Relaxed point defects in AlF3 (P4/nmm)

Each is one defect in a periodic cell, named by the atoms that it adds and removes. Nearby atoms may have rearranged, and its site needn't be the most stable one. Unless it was free, the lattice is the bulk crystal's, which may come from another functional.

One interstitial Co atom (Al32CoF96, charge +3, atomic moments summing to 3.9 μB), loosely relaxed in r2SCAN:
129
Lattice="0 10.1996 -7.1884 10.1996 0 -7.1884 -10.1996 0 -7.1884" pbc="T T T"
F -0.769 7.56 -18.727
F -2.52 9.415 -18.623
F 1.317 8.917 -18.036
F 3.858 8.913 -17.934
F -2.452 7.594 -16.833
Al 2.546 9.314 -16.766
Al 2.496 5.987 -16.738
F 2.482 7.654 -16.142
F 1.186 9.754 -15.697
F 1.162 5.615 -15.598
F -0.604 3.834 -15.486
F 3.77 9.644 -15.475
F 3.739 5.629 -15.421
F -6.454 9.713 -15.38
F -3.888 6.327 -15.086
Al -2.536 7.61 -15.058
F -3.829 8.948 -15.147
F 6.282 8.913 -15.09
F -1.281 6.307 -15.001
F -1.226 8.93 -15.002
Al -4.993 10.081 -14.459
Al -5.111 5.129 -14.364
Al -0.044 5.13 -14.376
Al 5.089 10.148 -14.374
Al 0.035 10.166 -14.425
F 1.281 1.163 -13.756
Al 2.352 2.556 -13.705
F 1.228 3.901 -13.75
F 3.92 3.805 -13.423
F -3.816 4.57 -13.261
F 7.573 7.646 -13.262
F -2.637 7.678 -13.263
F -9.659 8.898 -13.269
F 0.698 8.939 -13.319
F -1.213 4.556 -13.163
F -5.587 6.374 -13.188
F 0.544 6.364 -13.237
F 4.624 8.939 -13.154
F -1.186 0.527 -13.142
F 4.753 6.306 -13.142
F -5.46 9.001 -13.138
F -2.554 2.545 -12.608
F 2.633 7.579 -12.612
F -7.577 7.702 -12.62
Co 5.17 2.678 -12.375
Al -9.271 7.635 -12.064
Al 0.933 7.664 -12.062
Al -2.547 0.877 -12.018
Al -2.544 4.213 -12.011
Al -5.938 7.641 -11.967
Al 4.267 7.656 -11.954
F 2.359 2.54 -11.931
F 7.54 5.851 -11.502
F -0.768 7.768 -11.547
F -2.486 5.879 -11.447
Al -2.532 7.638 -11.43
Al 7.67 7.656 -11.435
F -2.675 9.435 -11.422
F -4.298 7.579 -11.348
F 5.906 7.683 -11.335
F 6.336 3.744 -10.924
F -3.84 1.278 -10.807
F -3.826 3.833 -10.782
F -8.899 6.377 -10.832
F 1.301 6.412 -10.811
F 3.851 6.361 -10.756
F 1.338 8.928 -10.841
F -1.342 1.291 -10.72
F -1.317 3.782 -10.741
F 8.918 3.822 -10.707
F -6.394 6.388 -10.728
F 3.836 8.9 -10.702
F 4.334 2.621 -10.476
F 2.652 0.805 -10.163
Al -7.656 2.546 -10.155
F -5.903 2.559 -10.232
F 2.558 4.306 -10.175
Al 2.448 2.551 -10.12
F -7.657 4.306 -10.088
F 0.729 2.502 -9.964
Al -4.277 2.546 -9.602
Al 2.547 5.99 -9.569
F -2.47 7.648 -9.634
Al -0.978 2.541 -9.483
Al 5.935 2.539 -9.497
Al 9.313 2.535 -9.469
Al 2.525 9.315 -9.53
F 7.582 2.529 -8.99
F -2.659 2.565 -8.898
F 2.535 7.648 -8.934
F 5.508 1.183 -8.504
F 1.217 5.581 -8.456
F -4.702 1.25 -8.373
F 2.768 2.566 -8.36
F 5.521 3.846 -8.431
F 1.161 9.667 -8.423
F -0.668 1.255 -8.256
F 9.61 1.261 -8.28
F -4.739 3.826 -8.347
F -0.627 3.857 -8.306
F 3.799 5.613 -8.321
F -7.507 2.551 -8.239
F -3.788 6.26 -7.885
Al -2.531 7.671 -7.864
F -1.201 6.381 -7.812
F -1.299 9.002 -7.828
Al -5.063 5.205 -7.277
Al 0.033 5.126 -7.237
Al -0.035 10.154 -7.191
F 1.293 1.249 -6.652
F 1.269 3.833 -6.637
F 3.918 1.243 -6.506
Al 2.604 2.548 -6.537
F 3.892 3.872 -6.481
F -6.132 1.431 -6.204
F 6.408 0.521 -6.115
F -3.752 0.669 -6.142
F 0.664 6.316 -6.08
F -3.928 4.245 -6.043
F -1.19 4.63 -6.003
F -1.112 0.432 -5.93
F -2.398 2.54 -5.412
Al -2.417 0.827 -4.856
F 2.462 2.539 -4.763
Al -2.381 4.228 -4.818
F -3.945 1.403 -3.84
F -1.344 1.277 -3.517
F 2.573 0.788 -2.894
F 0.779 2.527 -2.835

One interstitial Co atom (Al32CoF96, charge +1, atomic moments summing to 2 μB), relaxed in r2SCAN:
129
Lattice="0 10.1996 -7.1884 10.1996 0 -7.1884 -10.1996 0 -7.1884" pbc="T T T"
F -0.775 7.602 -18.71
F -2.535 9.412 -18.622
F 1.297 8.896 -17.999
F 3.822 8.916 -17.939
F -2.471 7.639 -16.809
Al 2.52 5.979 -16.733
Al 2.534 9.311 -16.741
F 2.51 7.646 -16.129
F 1.176 5.614 -15.601
F 1.193 9.695 -15.624
F -0.596 3.843 -15.5
F 3.764 5.615 -15.459
F -6.436 9.682 -15.463
F 3.793 9.667 -15.498
F -3.893 6.336 -15.067
F -3.894 8.945 -15.11
F 6.305 8.954 -15.067
F -1.277 6.328 -14.98
Al -2.565 7.64 -15.034
F -1.263 8.96 -14.978
Al -5.111 5.112 -14.364
Al -0.027 5.115 -14.377
Al -5.072 10.142 -14.414
Al 0.018 10.187 -14.388
Al 5.089 10.18 -14.364
Al 10.172 10.176 -14.377
F 1.247 1.214 -13.767
F 1.246 3.877 -13.768
Al 2.461 2.546 -13.734
F 3.909 3.821 -13.617
F -3.81 4.562 -13.257
F 0.619 8.931 -13.27
F -1.206 0.524 -13.155
F -1.208 4.57 -13.153
F 0.572 6.345 -13.239
F 4.664 6.326 -13.154
F -5.577 6.354 -13.164
F 7.553 7.623 -13.24
F -2.647 7.67 -13.24
F -9.633 8.943 -13.238
F 4.617 8.94 -13.166
F -5.541 8.968 -13.157
F -2.535 2.545 -12.611
F 2.603 7.618 -12.612
F -7.597 7.672 -12.612
Co 5.051 2.546 -12.306
Al -9.286 7.641 -12.052
Al 0.914 7.646 -12.052
Al -2.546 0.878 -12.011
Al -2.549 4.213 -12.011
Al -5.951 7.648 -11.972
Al 4.249 7.648 -11.972
F 2.42 2.546 -11.941
F -0.775 7.674 -11.521
F -2.551 5.879 -11.436
F 7.598 5.865 -11.41
Al -2.543 7.646 -11.414
Al 7.657 7.645 -11.414
F -2.586 9.426 -11.409
F -4.311 7.64 -11.338
F 5.889 7.668 -11.339
F 6.332 3.759 -10.885
F -3.829 1.279 -10.8
F -3.834 3.808 -10.802
F -8.896 6.38 -10.821
F 1.303 6.39 -10.813
F 1.299 8.905 -10.818
F -1.322 1.296 -10.739
F -1.327 3.803 -10.737
F 8.868 3.807 -10.729
F -6.385 6.393 -10.735
F 3.828 6.381 -10.748
F 3.81 8.903 -10.736
F 2.553 0.783 -10.152
Al -7.667 2.545 -10.158
F -5.903 2.537 -10.213
F 4.301 2.538 -10.231
Al 2.486 2.546 -10.125
F -7.65 4.312 -10.123
F 2.568 4.309 -10.15
F 0.739 2.554 -10.033
Al -4.266 2.544 -9.584
Al 2.537 5.98 -9.552
F -2.471 7.651 -9.621
Al -0.947 2.548 -9.495
Al 5.95 2.545 -9.515
Al 9.294 2.548 -9.501
Al 2.516 9.312 -9.545
F 7.598 2.546 -8.951
F -2.627 2.547 -8.921
F 2.51 7.646 -8.94
F -4.663 1.245 -8.379
F 5.567 1.222 -8.408
F -4.669 3.844 -8.381
F 5.562 3.868 -8.41
F 1.194 5.593 -8.438
F 1.174 9.674 -8.41
F -0.61 1.25 -8.3
F 9.608 1.252 -8.313
F -7.575 2.546 -8.312
F 2.649 2.546 -8.332
F -0.615 3.846 -8.298
F 3.794 5.63 -8.306
F -3.893 6.343 -7.92
F -1.262 6.333 -7.788
Al -2.566 7.652 -7.846
F -1.278 8.965 -7.794
Al -5.073 5.148 -7.224
Al 0.018 5.105 -7.199
F 1.273 1.23 -6.596
F 1.271 3.86 -6.597
F 3.895 1.238 -6.498
Al 2.573 2.546 -6.532
F 3.892 3.858 -6.498
F -6.289 1.273 -6.43
F -3.755 0.529 -6.109
F 6.39 0.524 -6.064
F -3.755 4.557 -6.113
F 0.624 6.357 -6.083
F -1.148 0.487 -5.938
F -1.149 4.609 -5.935
F -2.469 2.546 -5.446
Al -2.482 0.857 -4.845
F 2.478 2.546 -4.759
Al -2.484 4.236 -4.845
F -3.862 1.332 -3.695
F -1.326 1.291 -3.544
F 2.534 0.778 -2.936
F 0.762 2.554 -2.877

One interstitial Co atom (Al32CoF96, charge -1, atomic moments summing to 1.9 μB), loosely relaxed in r2SCAN:
129
Lattice="0 10.1996 -7.1884 10.1996 0 -7.1884 -10.1996 0 -7.1884" pbc="T T T"
F -2.455 9.406 -18.756
F -0.815 7.464 -18.497
F 1.227 8.901 -18.002
F 3.768 8.962 -18.027
F 1.331 6.365 -17.912
F -2.609 7.678 -16.815
Al 2.506 9.378 -16.792
Al 2.618 6.029 -16.707
F 2.548 7.723 -16.152
F 3.846 9.801 -15.668
F -0.46 3.946 -15.611
F 3.968 5.784 -15.559
F -6.354 9.817 -15.564
F 1.242 9.756 -15.556
F 1.368 5.653 -15.454
F -1.228 9.044 -15.051
F -3.777 6.331 -14.974
F -1.149 6.402 -15.045
Al -2.503 7.677 -15.035
F 6.227 8.827 -14.983
F -3.873 8.92 -14.984
Al -5.094 5.136 -14.374
Al 0.032 5.1 -14.356
Al 5.049 10.163 -14.365
Al 9.794 10.151 -14.393
F 3.839 4.03 -13.77
Al 2.707 2.645 -13.679
F 1.251 3.859 -13.688
F 1.692 1.274 -13.42
F -1.309 4.521 -13.298
F -5.711 6.408 -13.267
F 7.716 7.602 -13.275
F -9.95 8.649 -13.285
F 4.31 8.907 -13.32
F -5.725 9.022 -13.252
F 4.655 6.377 -13.183
F -2.438 7.68 -13.234
F 0.515 8.866 -13.2
F -3.957 4.669 -13.118
F 0.457 6.284 -13.092
F -2.82 2.563 -12.876
F 2.491 7.531 -12.565
F -7.726 7.669 -12.621
Al -2.472 0.814 -12.464
Co -0.042 1.057 -12.265
Al -2.596 4.131 -12.081
Al -6.034 7.702 -12.074
Al -9.392 7.572 -12.002
Al 4.172 7.687 -12.017
F 2.831 2.785 -11.876
Al 0.847 7.612 -11.936
F -4.331 7.664 -11.576
F -2.486 5.813 -11.47
F 7.483 5.875 -11.467
F 5.851 7.81 -11.489
Al -2.564 7.594 -11.422
Al 7.625 7.666 -11.439
F -0.796 7.614 -11.315
F -2.52 9.378 -11.317
F -1.342 3.54 -10.927
F -3.428 1.364 -10.807
F -3.819 3.816 -10.778
F 8.897 3.853 -10.809
F 3.821 6.445 -10.757
F -6.376 6.469 -10.801
F 3.704 8.947 -10.783
F 6.438 1.246 -10.692
F 6.373 3.747 -10.749
F 1.286 6.369 -10.672
F 1.23 8.888 -10.718
F 2.443 0.827 -10.263
F -0.868 1.019 -10.323
F 0.846 2.733 -10.213
F -5.794 2.342 -10.127
Al -7.57 2.571 -10.123
Al 2.608 2.601 -10.113
F -7.428 4.345 -10.059
F 2.695 4.358 -9.981
F 4.357 2.441 -9.935
Al -4.094 2.491 -9.586
Al 9.403 2.608 -9.573
F -2.727 7.5 -9.649
Al -0.801 2.527 -9.478
Al 6.053 2.515 -9.451
Al 2.593 6.039 -9.478
Al 2.46 9.38 -9.461
F -2.466 2.644 -8.872
F 7.739 2.585 -8.936
F 2.567 7.707 -8.881
F -0.456 3.981 -8.494
F -4.362 1.166 -8.396
F -4.623 3.792 -8.384
F 3.979 5.737 -8.395
F 2.429 2.466 -8.308
F -7.601 2.57 -8.302
F 5.698 3.857 -8.297
F 5.749 1.228 -8.237
F 1.368 5.648 -8.214
F 1.197 9.697 -8.223
F -1.222 8.77 -8.137
F -0.393 1.488 -8.042
Al -2.557 7.581 -7.877
F -3.768 6.215 -7.814
F -1.185 6.304 -7.85
Al -5.046 0.038 -7.197
Al -5.056 5.109 -7.207
Al 0.001 5.071 -7.174
Al 0.036 0.016 -7.113
F 7.952 0.346 -7.054
F 3.831 1.266 -6.591
F -6.055 1.437 -6.559
F 3.793 3.909 -6.635
Al 2.533 2.528 -6.512
F 1.153 3.75 -6.522
F 1.312 1.135 -6.347
F -1.337 4.524 -6.083
F -3.795 0.427 -5.952
F -3.908 4.455 -6.011
F -1.218 0.447 -5.916
F 0.526 6.156 -5.88
F 6 0.404 -5.759
F -2.557 2.494 -5.381
Al -2.521 0.834 -4.752
Al -2.594 4.188 -4.829
F 2.664 2.625 -4.737
F -1.226 1.32 -3.582
F 0.853 2.745 -3.021
F 2.4 0.814 -2.942
F -0.333 1.34 -1.24

One interstitial Co atom (Al32CoF96, charge -3, atomic moments summing to 1.8 μB), loosely relaxed in r2SCAN:
129
Lattice="0 10.1996 -7.1884 10.1996 0 -7.1884 -10.1996 0 -7.1884" pbc="T T T"
F -2.649 9.411 -18.671
F -0.774 7.613 -18.649
F 1.254 8.964 -17.803
F 1.194 6.264 -17.657
F -2.572 7.619 -16.816
Al 2.539 9.381 -16.753
Al 2.528 6.06 -16.653
F 2.652 7.75 -16.054
F -0.331 3.988 -15.674
F 3.99 5.754 -15.591
F -6.247 9.819 -15.634
F 3.893 9.827 -15.65
F 1.339 9.839 -15.43
F 1.434 5.762 -15.204
F -1.183 9.058 -15.061
F -1.159 6.4 -15.007
Al -2.472 7.711 -15.04
F 6.203 8.853 -15.047
F -3.81 8.991 -14.986
F -3.808 6.419 -14.903
Al 5.065 10.176 -14.359
Al 0.037 5.105 -14.319
Al -5.099 5.166 -14.342
F 3.837 3.926 -13.869
Al 2.63 2.608 -13.632
F 1.248 3.888 -13.634
F -1.334 4.438 -13.368
F -5.873 6.371 -13.285
F 7.728 7.705 -13.341
F 4.353 8.852 -13.335
F -5.74 8.953 -13.295
F 1.525 1.392 -13.221
F 4.521 6.287 -13.186
F -2.398 7.753 -13.229
F 0.499 8.865 -13.184
F -3.978 4.755 -13.048
F 0.331 6.271 -12.965
F -2.941 2.582 -12.883
Al -2.359 0.806 -12.65
F 2.455 7.521 -12.555
F -7.832 7.726 -12.579
Al -9.611 8.152 -12.625
Co -0.082 0.283 -12.287
Al -2.581 4.098 -12.078
Al -6.146 7.667 -12.065
Al 4.172 7.627 -12.044
Al 0.811 7.633 -11.9
F 2.923 2.849 -11.848
F -4.373 7.53 -11.682
F -2.352 5.811 -11.542
F 7.646 5.879 -11.538
F 5.869 7.607 -11.543
Al 7.681 7.692 -11.47
Al -2.607 7.573 -11.438
F -0.831 7.747 -11.245
F -2.671 9.359 -11.249
F -1.312 3.51 -10.943
F -6.466 6.43 -10.806
F 3.769 6.407 -10.772
F -6.37 8.934 -10.814
F 1.301 8.937 -10.764
F 3.798 8.905 -10.827
F -3.566 1.387 -10.705
F 6.446 3.813 -10.706
F -3.761 3.882 -10.724
F 6.404 1.303 -10.635
F 1.234 6.432 -10.602
F -0.788 0.909 -10.225
F 2.624 0.855 -10.226
F 0.884 2.659 -10.225
Al -7.561 2.577 -10.087
Al 2.63 2.618 -10.095
F -5.788 2.498 -9.992
F 2.578 4.384 -9.953
F 4.388 2.646 -9.867
F -7.534 4.315 -9.877
F -2.87 7.37 -9.691
Al -4.058 2.533 -9.528
Al -0.753 2.473 -9.51
Al 2.571 9.413 -9.544
Al 6.086 2.592 -9.4
Al 2.573 6.063 -9.446
F -2.402 2.645 -8.864
F 7.78 2.64 -8.909
F 2.642 7.749 -8.913
F -0.365 3.979 -8.527
F 9.884 1.374 -8.36
F 4.008 5.708 -8.435
F -1.384 8.83 -8.392
F 1.328 9.912 -8.418
F -7.713 2.422 -8.262
F 2.437 2.452 -8.274
F -4.49 3.851 -8.337
F -4.366 1.277 -8.242
F 5.692 1.327 -8.2
F 5.814 3.943 -8.243
F 1.399 5.689 -8.158
F -0.388 1.518 -7.965
F -1.28 6.264 -7.901
Al -2.599 7.587 -7.933
F -3.825 6.264 -7.718
F 7.919 0.453 -7.255
Al -0.346 9.974 -7.311
Al -5.057 0.036 -7.166
Al -5.084 5.089 -7.2
Al -0.002 5.112 -7.159
F 0.497 8.021 -7.223
Al 0.046 0.044 -7.074
F 3.842 3.877 -6.667
F 3.797 1.229 -6.523
F -6.179 1.331 -6.51
Al 2.535 2.543 -6.475
F 1.184 3.771 -6.505
F 1.281 1.178 -6.229
F -1.366 4.418 -6.17
F -3.867 0.419 -5.867
F -1.27 0.397 -5.869
F -3.944 4.468 -5.946
F 6.04 0.395 -5.796
F 0.4 6.146 -5.817
F -2.593 2.464 -5.348
Al -2.55 4.182 -4.842
Al -2.567 0.814 -4.692
F 2.732 2.737 -4.708
F -1.246 3.782 -3.659
F -1.274 1.255 -3.515
F 2.628 0.818 -3.103
F 0.863 2.584 -3.072
Al -0.76 2.587 -2.361

One interstitial Co atom (Al32CoF96, charge -2, atomic moments summing to 1.2 μB), loosely relaxed in r2SCAN:
129
Lattice="0 10.1996 -7.1884 10.1996 0 -7.1884 -10.1996 0 -7.1884" pbc="T T T"
F -2.541 9.415 -18.695
F -0.815 7.488 -18.506
F 1.254 8.881 -18.026
F 1.32 6.375 -17.876
F -2.605 7.647 -16.808
Al 2.5 9.394 -16.814
Al 2.609 6.049 -16.688
F 2.561 7.747 -16.143
F 3.832 9.821 -15.667
F -0.43 3.965 -15.64
F 3.983 5.804 -15.565
F -6.327 9.831 -15.587
F 1.234 9.779 -15.575
F 1.372 5.695 -15.415
F -1.227 9.053 -15.062
F -3.777 6.35 -14.96
F -1.148 6.408 -15.033
Al -2.5 7.686 -15.035
F 6.206 8.82 -15.021
F -3.866 8.935 -14.984
Al -5.091 5.146 -14.368
Al 9.753 10.145 -14.364
Al 5.058 10.159 -14.369
Al 0.025 5.092 -14.345
F 3.835 4.023 -13.82
F 1.26 3.89 -13.686
Al 2.688 2.654 -13.649
F 1.701 1.328 -13.251
F -1.332 4.493 -13.33
F -5.732 6.41 -13.272
F 7.689 7.648 -13.279
F 4.311 8.883 -13.336
F -5.731 9.013 -13.261
F 4.635 6.36 -13.186
F -2.427 7.702 -13.23
F 0.515 8.852 -13.222
F -3.971 4.734 -13.087
F 0.42 6.273 -13.059
F -2.986 2.594 -12.916
Al -2.42 0.848 -12.557
F 2.482 7.512 -12.574
F -7.717 7.634 -12.611
Co -0.164 0.937 -12.341
Al -2.603 4.099 -12.089
Al -6.037 7.696 -12.072
Al -9.399 7.549 -12.03
Al 4.168 7.673 -12.023
F 2.897 2.888 -11.857
Al 0.843 7.613 -11.935
F -4.327 7.634 -11.589
F -2.437 5.805 -11.495
F 7.519 5.881 -11.501
F 5.838 7.746 -11.478
Al -2.561 7.578 -11.42
Al 7.626 7.693 -11.441
F -0.794 7.648 -11.299
F -2.548 9.368 -11.289
F -1.358 3.537 -10.922
F -3.477 1.387 -10.777
F -3.82 3.853 -10.756
F 3.797 6.43 -10.766
F -6.382 6.463 -10.794
F 3.714 8.94 -10.801
F -6.409 8.961 -10.838
F 6.435 1.253 -10.678
F 6.384 3.762 -10.741
F 1.276 6.378 -10.652
F 1.25 8.898 -10.745
F 2.472 0.84 -10.295
F -0.716 0.956 -10.261
F 0.87 2.778 -10.21
F -5.802 2.383 -10.077
Al -7.573 2.577 -10.109
Al 2.615 2.61 -10.117
F -7.453 4.352 -10.011
F 4.369 2.476 -9.928
F 2.693 4.365 -9.912
F -2.737 7.45 -9.651
Al -4.078 2.504 -9.577
Al -0.777 2.503 -9.51
Al 2.589 6.051 -9.459
Al 2.473 9.394 -9.475
Al 6.06 2.53 -9.439
F -2.439 2.632 -8.874
F 7.749 2.604 -8.942
F 2.593 7.72 -8.892
F -0.447 3.997 -8.52
F -4.354 1.199 -8.351
F -4.586 3.81 -8.373
F 3.997 5.76 -8.396
F 2.453 2.415 -8.305
F -7.652 2.528 -8.283
F 5.723 3.881 -8.288
F 1.236 9.713 -8.265
F 5.708 1.255 -8.237
F 1.375 5.681 -8.175
F -1.262 8.789 -8.184
F -0.39 1.528 -7.988
Al -2.553 7.592 -7.877
F -3.757 6.217 -7.788
F -1.175 6.316 -7.807
Al -5.051 0.047 -7.191
F 7.885 0.449 -7.203
Al -5.053 5.11 -7.209
Al 0.002 5.052 -7.168
Al 0.034 0.026 -7.118
F 3.798 3.906 -6.654
F 3.839 1.251 -6.554
F 1.155 3.703 -6.555
F -6.067 1.432 -6.546
Al 2.544 2.509 -6.509
F 1.326 1.109 -6.321
F 0.277 8.385 -6.264
F -1.359 4.475 -6.119
F -3.927 4.45 -5.993
F -3.808 0.41 -5.928
F -1.228 0.42 -5.903
F 6.02 0.363 -5.774
F 0.544 6.01 -5.784
F -2.58 2.48 -5.376
Al -2.592 4.185 -4.835
Al -2.529 0.823 -4.739
F 2.684 2.658 -4.733
F -1.231 1.318 -3.59
F -1.294 3.845 -3.639
F 0.855 2.744 -3.057
F 2.432 0.82 -2.986
Al -0.785 2.604 -2.387
F -0.303 1.345 -1.278

One interstitial Co atom (Al32CoF96, atomic moments summing to 1.2 μB), loosely relaxed in r2SCAN:
129
Lattice="0 10.1996 -7.1884 10.1996 0 -7.1884 -10.1996 0 -7.1884" pbc="T T T"
F -2.392 9.406 -18.6
F -0.807 7.441 -18.487
F 3.745 8.972 -18.054
F 1.216 8.877 -17.97
F -2.631 7.625 -16.802
Al 2.523 9.342 -16.783
Al 2.621 6.003 -16.724
F 2.582 7.686 -16.155
F 3.895 9.763 -15.693
F -6.341 9.805 -15.566
F -0.47 3.876 -15.539
F 1.34 5.622 -15.506
F 3.94 5.72 -15.547
F 1.295 9.655 -15.504
F -1.217 8.965 -15.083
F -3.814 6.313 -14.953
F -1.185 6.345 -15.046
Al -2.525 7.637 -15.026
F -3.856 8.936 -14.998
F 6.312 8.935 -14.937
Al -5.104 5.094 -14.364
Al 0.041 5.101 -14.359
Al -0.001 10.181 -14.385
Al 5.03 10.18 -14.372
Al 9.934 10.092 -14.349
Al 2.773 2.694 -13.705
F 1.313 3.897 -13.683
F 3.926 4.03 -13.704
F 1.706 1.309 -13.628
F 4.35 8.912 -13.321
F -5.733 8.975 -13.285
F -3.908 4.501 -13.196
F -1.271 4.548 -13.236
F -5.643 6.341 -13.189
F 0.492 6.33 -13.151
F 4.646 6.393 -13.166
F 7.735 7.634 -13.243
F -2.45 7.68 -13.235
F -9.969 8.68 -13.241
F 0.462 8.929 -13.156
F -2.601 2.49 -12.659
F 2.498 7.59 -12.566
F -7.714 7.65 -12.622
Co 0.321 1.263 -12.371
Al -2.68 0.799 -12.128
Al -2.577 4.181 -12.054
Al -6.021 7.691 -12.066
Al -9.377 7.564 -11.986
Al 4.178 7.702 -12.007
F 2.792 2.704 -11.9
Al 0.845 7.629 -11.949
F -2.647 5.857 -11.487
F -4.327 7.779 -11.543
F 5.871 7.856 -11.499
F 7.468 5.866 -11.438
Al -2.565 7.632 -11.418
Al 7.635 7.631 -11.413
F -2.403 9.401 -11.364
F -0.798 7.528 -11.324
F -1.137 1.319 -11.017
F 6.356 3.73 -10.774
F -3.812 3.755 -10.795
F -1.311 3.805 -10.822
F 8.881 3.849 -10.764
F -6.342 6.47 -10.779
F 3.716 8.968 -10.785
F -3.651 1.245 -10.694
F -8.856 6.35 -10.748
F 1.317 6.364 -10.722
F 3.851 6.462 -10.737
F 1.222 8.886 -10.701
F 0.816 2.679 -10.254
F 2.421 0.81 -10.19
F -5.825 2.395 -10.13
Al -7.599 2.574 -10.136
Al 2.605 2.583 -10.124
F -7.46 4.345 -10.147
F 2.693 4.345 -10.058
F 4.35 2.386 -9.973
Al -0.826 2.579 -9.59
F -2.699 7.564 -9.636
Al -4.167 2.526 -9.526
Al 6.037 2.505 -9.476
Al 9.375 2.579 -9.542
Al 2.588 6.02 -9.499
Al 2.48 9.361 -9.467
F -2.471 2.565 -8.975
F 7.712 2.577 -8.921
F 2.563 7.687 -8.889
F -0.455 1.214 -8.487
F 9.752 1.26 -8.379
F -4.571 3.848 -8.374
F -0.471 3.838 -8.381
F 5.638 3.858 -8.358
F -4.401 1.227 -8.321
F 2.422 2.545 -8.328
F -7.534 2.659 -8.315
F 1.301 5.607 -8.299
F 3.91 5.701 -8.34
F 5.764 1.252 -8.204
F 1.222 9.666 -8.206
F -1.241 8.846 -8.092
F -1.213 6.295 -7.855
Al -2.545 7.622 -7.858
F -3.805 6.31 -7.814
Al -5.051 0.02 -7.18
Al -0.003 5.07 -7.171
Al -5.037 5.157 -7.187
F 3.756 1.225 -6.625
F 3.816 3.862 -6.588
F 8.215 0.247 -6.481
F 1.178 1.226 -6.508
F -6.071 1.417 -6.533
Al 2.501 2.541 -6.53
F 1.189 3.815 -6.49
F -1.276 0.542 -6.08
F -3.849 4.518 -6.032
F -1.296 4.547 -6.025
F -3.823 0.407 -5.921
F 0.532 6.212 -5.933
F 5.964 0.475 -5.744
F -2.576 2.514 -5.397
Al -2.504 0.852 -4.788
Al -2.584 4.192 -4.811
F 2.596 2.536 -4.749
F -1.205 1.338 -3.619
F -3.729 1.226 -3.498
F 0.831 2.712 -2.953
F 2.406 0.815 -2.889

One interstitial Co atom (Al32CoF96, charge +2, atomic moments summing to 3 μB), loosely relaxed in r2SCAN:
129
Lattice="0 10.1996 -7.1884 10.1996 0 -7.1884 -10.1996 0 -7.1884" pbc="T T T"
F -0.768 7.597 -18.731
F -2.545 9.416 -18.627
F 1.323 8.907 -18.029
F 3.854 8.909 -17.93
F -2.452 7.624 -16.82
Al 2.546 9.311 -16.754
Al 2.504 5.983 -16.737
F 2.498 7.648 -16.136
F 1.186 9.727 -15.679
F 1.162 5.62 -15.604
F -0.601 3.838 -15.489
F 3.779 9.648 -15.478
F 3.744 5.613 -15.432
F -6.457 9.696 -15.403
F -3.9 6.346 -15.086
F 6.289 8.922 -15.081
F -3.846 8.972 -15.113
F -1.285 6.309 -14.989
Al -2.544 7.624 -15.044
F -1.238 8.938 -14.981
Al -5.112 5.123 -14.363
Al -0.035 5.128 -14.376
Al -5.035 10.116 -14.44
Al 0.038 10.18 -14.412
Al 5.087 10.164 -14.366
F 1.273 1.191 -13.77
F 1.251 3.892 -13.769
Al 2.409 2.552 -13.724
F 3.934 3.8 -13.51
F -3.795 4.575 -13.272
F -9.62 8.921 -13.267
F 0.678 8.941 -13.304
F -1.192 4.558 -13.153
F -5.571 6.367 -13.172
F 0.563 6.36 -13.243
F 7.555 7.628 -13.249
F -2.648 7.665 -13.249
F -1.18 0.517 -13.133
F 4.726 6.305 -13.142
F 4.639 8.938 -13.147
F -5.473 8.995 -13.132
F -2.538 2.545 -12.619
F 2.631 7.596 -12.616
F -7.572 7.687 -12.618
Co 5.197 2.61 -12.415
Al -9.269 7.638 -12.068
Al 0.932 7.663 -12.066
Al -2.544 0.879 -12.02
Al -2.537 4.212 -12.016
Al -5.934 7.64 -11.963
Al 4.267 7.648 -11.958
F 2.411 2.545 -11.942
F 7.576 5.858 -11.458
F -0.767 7.744 -11.544
F -2.494 5.875 -11.437
Al -2.531 7.635 -11.422
Al 7.668 7.656 -11.424
F -2.659 9.428 -11.433
F -4.298 7.589 -11.329
F 5.902 7.659 -11.322
F 6.327 3.742 -10.933
F -3.842 1.284 -10.818
F -3.825 3.827 -10.8
F -8.898 6.382 -10.83
F 1.304 6.411 -10.819
F 3.84 6.365 -10.752
F 1.33 8.926 -10.841
F -1.339 1.288 -10.726
F -1.317 3.782 -10.742
F 8.902 3.812 -10.713
F -6.389 6.383 -10.727
F 3.834 8.894 -10.708
F 4.319 2.589 -10.385
F 2.622 0.791 -10.162
Al -7.66 2.545 -10.161
F -5.903 2.568 -10.24
F 2.552 4.308 -10.163
Al 2.472 2.548 -10.122
F -7.669 4.308 -10.102
F 0.739 2.511 -9.995
Al -4.273 2.549 -9.609
Al 2.538 5.988 -9.561
F -2.461 7.655 -9.628
Al -0.964 2.54 -9.487
Al 5.927 2.546 -9.506
Al 9.302 2.539 -9.474
Al 2.521 9.315 -9.541
F 7.579 2.542 -8.986
F -2.651 2.554 -8.913
F 2.517 7.652 -8.938
F 5.527 1.197 -8.474
F 1.195 5.595 -8.462
F -4.701 1.247 -8.393
F 2.733 2.555 -8.352
F -4.711 3.831 -8.371
F 5.536 3.868 -8.437
F 1.158 9.687 -8.435
F -0.652 1.25 -8.275
F 9.588 1.261 -8.277
F -7.52 2.546 -8.278
F -0.626 3.85 -8.305
F 3.788 5.625 -8.309
F -3.83 6.283 -7.896
Al -2.542 7.66 -7.853
F -1.231 6.357 -7.797
F -1.289 8.985 -7.802
Al -5.066 5.174 -7.255
Al 0.036 5.111 -7.225
Al -0.031 10.163 -7.189
F 1.287 1.24 -6.637
F 1.278 3.851 -6.631
F 3.915 1.241 -6.5
Al 2.59 2.548 -6.538
F 3.905 3.862 -6.488
F -6.198 1.355 -6.306
F 6.414 0.527 -6.109
F -3.781 0.688 -6.122
F -3.857 4.332 -6.073
F 0.651 6.336 -6.085
F -1.168 4.623 -5.976
F -1.131 0.447 -5.934
F -2.401 2.541 -5.413
Al -2.428 0.836 -4.844
F 2.457 2.543 -4.762
Al -2.411 4.237 -4.829
F -3.913 1.38 -3.793
F -1.335 1.269 -3.514
F 2.579 0.784 -2.917
F 0.772 2.519 -2.837
